Relaxed structures from a DFT study of the reaction SiH2Cl2(g) → SiH2Cl* + Cl* (dissociative adsorption) at the two atoms of one dimer (bare Si and bare Si) on otherwise H-covered Si(001)-2×1, with one Sn atom just under the site

They can include metastable forms and reference structures, such as a clean host or a free molecule. Learned potentials proposed many of the starting structures, and made any amorphous part.

A slab (Cl2H48Si112Sn), relaxed in r2SCAN+rVV10 with the first 64 atoms held:
163
Lattice="15.3748 0 0 0 15.3748 0 0 0 27.5" pbc="T T F"
H 1.922 0.789 6
H 5.766 0.789 6
H 9.609 0.789 6
H 13.453 0.789 6
H 1.922 3.055 6
H 5.766 3.055 6
H 9.609 3.055 6
H 13.453 3.055 6
H 1.922 4.633 6
H 5.766 4.633 6
H 9.609 4.633 6
H 13.453 4.633 6
H 1.922 6.899 6
H 5.766 6.899 6
H 9.609 6.899 6
H 13.453 6.899 6
H 1.922 8.476 6
H 5.766 8.476 6
H 9.609 8.476 6
H 13.453 8.476 6
H 1.922 10.742 6
H 5.766 10.742 6
H 9.609 10.742 6
H 13.453 10.742 6
H 1.922 12.32 6
H 5.766 12.32 6
H 9.609 12.32 6
H 13.453 12.32 6
H 1.922 14.586 6
H 5.766 14.586 6
H 9.609 14.586 6
H 13.453 14.586 6
Si 1.922 1.922 6.968
Si 5.766 1.922 6.968
Si 9.609 1.922 6.968
Si 13.453 1.922 6.968
Si 1.922 5.766 6.968
Si 5.766 5.766 6.968
Si 9.609 5.766 6.968
Si 13.453 5.766 6.968
Si 1.922 9.609 6.968
Si 5.766 9.609 6.968
Si 9.609 9.609 6.968
Si 13.453 9.609 6.968
Si 1.922 13.453 6.968
Si 5.766 13.453 6.968
Si 9.609 13.453 6.968
Si 13.453 13.453 6.968
Si 0 1.922 8.327
Si 3.844 1.922 8.327
Si 7.687 1.922 8.327
Si 11.531 1.922 8.327
Si 0 5.766 8.327
Si 3.844 5.766 8.327
Si 7.687 5.766 8.327
Si 11.531 5.766 8.327
Si 0 9.609 8.327
Si 3.844 9.609 8.327
Si 7.687 9.609 8.327
Si 11.531 9.609 8.327
Si 0 13.453 8.327
Si 3.844 13.453 8.327
Si 7.687 13.453 8.327
Si 11.531 13.453 8.327
Si 3.881 0.001 9.686
Si 7.656 0.001 9.685
Si 11.566 0 9.681
Si 15.348 -0.001 9.682
Si 3.872 3.841 9.682
Si 7.657 3.847 9.691
Si 11.569 3.84 9.679
Si 15.338 3.843 9.683
Si 3.868 7.692 9.681
Si 7.651 7.683 9.694
Si 11.554 7.689 9.687
Si 15.335 7.688 9.683
Si 3.888 11.527 9.691
Si 7.653 11.532 9.682
Si 11.571 11.532 9.677
Si 15.351 11.532 9.681
Si 9.614 11.54 10.94
Si 1.926 -0.001 10.96
Si 9.613 0.002 10.956
Si 1.915 3.841 10.956
Si 9.623 3.839 10.955
Si 1.911 7.691 10.957
Si 9.607 7.684 10.977
Si 1.929 11.53 10.959
Si 5.769 0.004 11.131
Si 5.757 3.839 11.127
Si 13.45 3.845 11.13
Si 5.748 7.702 11.126
Si 13.444 7.683 11.125
Si 5.777 11.518 11.144
Si 13.462 11.536 11.114
Si 13.459 15.369 11.117
Si 1.926 1.921 12.276
Si 9.618 1.922 12.276
Si 1.867 5.765 12.265
Si 9.625 5.752 12.284
Si 1.926 9.61 12.278
Si 9.582 9.627 12.267
Si 1.928 13.452 12.275
Si 9.614 13.452 12.265
Si 5.773 1.926 12.544
Si 13.466 1.912 12.515
Si 5.64 5.772 12.493
Si 13.443 5.769 12.542
Si 13.47 9.613 12.507
Si 5.768 13.453 12.526
Si 13.46 13.45 12.524
Si 5.796 9.599 12.569
Si 11.44 9.66 13.727
Si 0.111 1.916 13.766
Si 3.734 1.923 13.775
Si 7.815 1.892 13.779
Si 11.443 1.898 13.752
Si 11.431 5.725 13.807
Si 0.084 5.766 13.784
Si 3.659 5.766 13.752
Si 0.109 9.614 13.769
Si 3.74 9.607 13.773
Si 7.837 9.583 13.835
Si 11.428 13.445 13.759
Si 0.113 13.451 13.766
Si 3.738 13.451 13.771
Si 7.801 13.451 13.753
Sn 7.718 5.841 14.013
Si 10.491 7.729 14.608
Si 0.7 3.837 14.993
Si 3.106 3.844 14.99
Si 10.846 3.779 15.02
Si 0.71 7.694 14.988
Si 3.112 7.689 14.987
Si 0.718 11.533 14.991
Si 3.127 11.529 14.991
Si 8.39 11.549 14.98
Si 10.795 11.539 14.988
Si 8.415 15.347 14.978
Si 0.719 15.372 14.988
Si 3.127 15.373 14.99
Si 10.822 15.361 14.982
Si 8.458 3.671 15.163
Si 8.343 7.906 15.46
H 13.454 5.806 16.233
H 3.659 -0.001 16.385
H 0.16 3.829 16.386
H 11.473 3.765 16.376
H 3.649 3.868 16.38
H 0.191 7.705 16.387
H 3.649 7.663 16.379
H 0.178 11.532 16.383
H 3.659 11.532 16.386
H 11.361 11.511 16.37
H 7.871 11.567 16.38
H 0.179 15.373 16.38
H 7.878 15.355 16.371
H 11.364 15.366 16.373
H 8.023 3.502 16.58
Cl 12.539 8.379 17.127
Si 12.961 6.401 17.489
H 11.727 5.774 17.987
Cl 14.411 6.247 18.909

A slab (Cl2H48Si112Sn), relaxed in r2SCAN+rVV10 with the first 64 atoms held:
163
Lattice="15.3748 0 0 0 15.3748 0 0 0 27.5" pbc="T T F"
H 1.922 0.789 6
H 5.766 0.789 6
H 9.609 0.789 6
H 13.453 0.789 6
H 1.922 3.055 6
H 5.766 3.055 6
H 9.609 3.055 6
H 13.453 3.055 6
H 1.922 4.633 6
H 5.766 4.633 6
H 9.609 4.633 6
H 13.453 4.633 6
H 1.922 6.899 6
H 5.766 6.899 6
H 9.609 6.899 6
H 13.453 6.899 6
H 1.922 8.476 6
H 5.766 8.476 6
H 9.609 8.476 6
H 13.453 8.476 6
H 1.922 10.742 6
H 5.766 10.742 6
H 9.609 10.742 6
H 13.453 10.742 6
H 1.922 12.32 6
H 5.766 12.32 6
H 9.609 12.32 6
H 13.453 12.32 6
H 1.922 14.586 6
H 5.766 14.586 6
H 9.609 14.586 6
H 13.453 14.586 6
Si 1.922 1.922 6.968
Si 5.766 1.922 6.968
Si 9.609 1.922 6.968
Si 13.453 1.922 6.968
Si 1.922 5.766 6.968
Si 5.766 5.766 6.968
Si 9.609 5.766 6.968
Si 13.453 5.766 6.968
Si 1.922 9.609 6.968
Si 5.766 9.609 6.968
Si 9.609 9.609 6.968
Si 13.453 9.609 6.968
Si 1.922 13.453 6.968
Si 5.766 13.453 6.968
Si 9.609 13.453 6.968
Si 13.453 13.453 6.968
Si 0 1.922 8.327
Si 3.844 1.922 8.327
Si 7.687 1.922 8.327
Si 11.531 1.922 8.327
Si 0 5.766 8.327
Si 3.844 5.766 8.327
Si 7.687 5.766 8.327
Si 11.531 5.766 8.327
Si 0 9.609 8.327
Si 3.844 9.609 8.327
Si 7.687 9.609 8.327
Si 11.531 9.609 8.327
Si 0 13.453 8.327
Si 3.844 13.453 8.327
Si 7.687 13.453 8.327
Si 11.531 13.453 8.327
Si 3.881 0.001 9.684
Si 7.656 0.001 9.685
Si 11.566 0 9.681
Si 15.348 -0.001 9.681
Si 3.872 3.841 9.683
Si 7.657 3.849 9.693
Si 11.569 3.841 9.68
Si 15.338 3.843 9.683
Si 3.866 7.692 9.682
Si 7.65 7.683 9.693
Si 11.554 7.689 9.686
Si 15.335 7.687 9.683
Si 3.887 11.527 9.691
Si 7.652 11.532 9.682
Si 11.57 11.532 9.677
Si 15.352 11.532 9.68
Si 9.612 11.541 10.939
Si 9.613 0.004 10.955
Si 1.914 3.841 10.958
Si 9.624 3.84 10.958
Si 1.91 7.689 10.959
Si 9.607 7.683 10.974
Si 1.928 11.528 10.96
Si 1.927 15.372 10.957
Si 5.769 0.004 11.13
Si 5.757 3.84 11.129
Si 13.451 3.845 11.13
Si 5.747 7.702 11.126
Si 13.444 7.682 11.125
Si 5.776 11.517 11.145
Si 13.462 11.537 11.112
Si 13.459 15.369 11.116
Si 1.927 1.919 12.273
Si 9.618 1.922 12.276
Si 1.863 5.765 12.27
Si 9.627 5.754 12.288
Si 1.924 9.608 12.279
Si 9.575 9.626 12.264
Si 1.927 13.451 12.275
Si 9.613 13.454 12.263
Si 5.775 1.925 12.542
Si 13.465 1.912 12.515
Si 5.64 5.775 12.494
Si 13.444 5.767 12.544
Si 13.47 9.614 12.504
Si 5.767 13.453 12.526
Si 13.46 13.451 12.522
Si 5.793 9.597 12.571
Si 11.437 9.664 13.717
Si 0.113 1.913 13.761
Si 3.736 1.921 13.772
Si 7.816 1.893 13.779
Si 11.443 1.9 13.752
Si 11.435 5.726 13.812
Si 0.081 5.763 13.791
Si 3.657 5.768 13.754
Si 0.107 9.611 13.77
Si 3.736 9.603 13.776
Si 7.835 9.582 13.836
Si 11.427 13.448 13.756
Si 0.113 13.451 13.765
Si 3.738 13.45 13.771
Si 7.801 13.453 13.752
Sn 7.719 5.848 14.016
Si 10.5 7.732 14.612
Si 0.706 3.83 14.989
Si 3.111 3.841 14.984
Si 10.847 3.78 15.024
Si 0.695 7.691 15
Si 3.101 7.688 14.993
Si 0.717 11.532 14.989
Si 3.126 11.528 14.991
Si 10.793 11.542 14.983
Si 8.388 11.551 14.977
Si 8.415 15.349 14.977
Si 0.719 15.371 14.986
Si 3.127 15.372 14.989
Si 10.822 15.363 14.98
Si 8.458 3.674 15.16
Si 8.343 7.91 15.47
H 3.66 -0.001 16.384
H 0.183 3.8 16.386
H 11.467 3.754 16.381
H 3.651 3.863 16.376
H 0.159 7.705 16.392
H 3.644 7.663 16.384
H 0.177 11.533 16.381
H 3.656 11.533 16.386
H 11.36 11.514 16.363
H 7.873 11.568 16.378
H 0.18 15.373 16.379
H 7.879 15.356 16.371
H 11.364 15.365 16.372
H 8.024 3.504 16.578
Cl 12.205 8.365 17.149
H 10.716 5.956 17.61
Cl 13.534 5.411 17.906
Si 11.91 6.608 18.177
H 11.781 6.939 19.604

A slab (Cl2H48Si112Sn), relaxed in r2SCAN+rVV10 with the first 64 atoms held:
163
Lattice="15.3748 0 0 0 15.3748 0 0 0 27.5" pbc="T T F"
H 1.922 0.789 6
H 5.766 0.789 6
H 9.609 0.789 6
H 13.453 0.789 6
H 1.922 3.055 6
H 5.766 3.055 6
H 9.609 3.055 6
H 13.453 3.055 6
H 1.922 4.633 6
H 5.766 4.633 6
H 9.609 4.633 6
H 13.453 4.633 6
H 1.922 6.899 6
H 5.766 6.899 6
H 9.609 6.899 6
H 13.453 6.899 6
H 1.922 8.476 6
H 5.766 8.476 6
H 9.609 8.476 6
H 13.453 8.476 6
H 1.922 10.742 6
H 5.766 10.742 6
H 9.609 10.742 6
H 13.453 10.742 6
H 1.922 12.32 6
H 5.766 12.32 6
H 9.609 12.32 6
H 13.453 12.32 6
H 1.922 14.586 6
H 5.766 14.586 6
H 9.609 14.586 6
H 13.453 14.586 6
Si 1.922 1.922 6.968
Si 5.766 1.922 6.968
Si 9.609 1.922 6.968
Si 13.453 1.922 6.968
Si 1.922 5.766 6.968
Si 5.766 5.766 6.968
Si 9.609 5.766 6.968
Si 13.453 5.766 6.968
Si 1.922 9.609 6.968
Si 5.766 9.609 6.968
Si 9.609 9.609 6.968
Si 13.453 9.609 6.968
Si 1.922 13.453 6.968
Si 5.766 13.453 6.968
Si 9.609 13.453 6.968
Si 13.453 13.453 6.968
Si 0 1.922 8.327
Si 3.844 1.922 8.327
Si 7.687 1.922 8.327
Si 11.531 1.922 8.327
Si 0 5.766 8.327
Si 3.844 5.766 8.327
Si 7.687 5.766 8.327
Si 11.531 5.766 8.327
Si 0 9.609 8.327
Si 3.844 9.609 8.327
Si 7.687 9.609 8.327
Si 11.531 9.609 8.327
Si 0 13.453 8.327
Si 3.844 13.453 8.327
Si 7.687 13.453 8.327
Si 11.531 13.453 8.327
Si 3.882 0.002 9.686
Si 7.657 0.001 9.687
Si 11.566 0 9.682
Si 15.348 -0.001 9.682
Si 3.872 3.841 9.683
Si 7.653 3.846 9.69
Si 11.567 3.84 9.679
Si 15.337 3.843 9.683
Si 3.868 7.692 9.681
Si 7.65 7.684 9.693
Si 11.553 7.689 9.686
Si 15.335 7.688 9.682
Si 3.888 11.528 9.69
Si 7.655 11.531 9.684
Si 11.571 11.533 9.677
Si 15.352 11.532 9.681
Si 9.617 11.538 10.943
Si 1.927 0 10.959
Si 9.615 0.003 10.959
Si 1.914 3.841 10.956
Si 9.619 3.834 10.953
Si 1.911 7.69 10.957
Si 9.606 7.681 10.974
Si 1.93 11.53 10.959
Si 5.77 0.006 11.133
Si 5.756 3.84 11.129
Si 13.45 3.844 11.128
Si 5.748 7.701 11.127
Si 13.444 7.684 11.123
Si 5.777 11.518 11.144
Si 13.462 11.538 11.114
Si 13.458 15.37 11.117
Si 1.926 1.922 12.275
Si 9.621 1.922 12.28
Si 9.618 5.747 12.276
Si 1.864 5.766 12.266
Si 1.928 9.609 12.277
Si 9.586 9.622 12.269
Si 1.929 13.453 12.275
Si 9.615 13.452 12.266
Si 5.776 1.928 12.547
Si 13.464 1.913 12.516
Si 5.641 5.773 12.497
Si 13.44 5.769 12.536
Si 13.47 9.614 12.506
Si 5.769 13.454 12.527
Si 13.46 13.451 12.523
Si 5.795 9.598 12.568
Si 11.444 9.657 13.734
Si 0.11 1.917 13.764
Si 3.735 1.925 13.775
Si 7.819 1.898 13.784
Si 11.445 1.908 13.76
Si 11.423 5.725 13.786
Si 0.079 5.765 13.781
Si 3.656 5.768 13.754
Si 0.11 9.614 13.766
Si 3.739 9.604 13.776
Si 7.838 9.583 13.827
Si 11.429 13.448 13.761
Si 0.114 13.453 13.765
Si 3.739 13.452 13.771
Si 7.802 13.454 13.755
Sn 7.721 5.845 14.019
Si 10.513 7.722 14.628
Si 3.127 -0.001 14.99
Si 0.696 3.838 14.99
Si 3.103 3.845 14.988
Si 10.86 3.795 15.031
Si 0.696 7.692 14.991
Si 3.101 7.689 14.991
Si 0.719 11.533 14.987
Si 3.128 11.53 14.99
Si 8.39 11.548 14.976
Si 10.796 11.541 14.988
Si 0.719 15.373 14.987
Si 8.417 15.351 14.979
Si 10.824 15.366 14.983
Si 8.469 3.676 15.17
Si 8.338 7.916 15.457
H 3.659 -0.001 16.385
H 0.156 3.829 16.382
H 11.502 3.8 16.378
H 3.644 3.869 16.38
H 0.156 7.701 16.384
H 3.641 7.663 16.383
H 0.179 11.532 16.38
H 3.658 11.533 16.386
H 11.356 11.515 16.373
H 7.873 11.558 16.378
H 0.18 15.372 16.38
H 7.881 15.356 16.373
H 11.364 15.365 16.376
H 8.024 3.498 16.584
Cl 12.177 7.736 17.092
Cl 9.771 5.787 18.357
H 9.773 8.686 18.368
Si 10.718 7.575 18.549
H 11.432 7.601 19.837
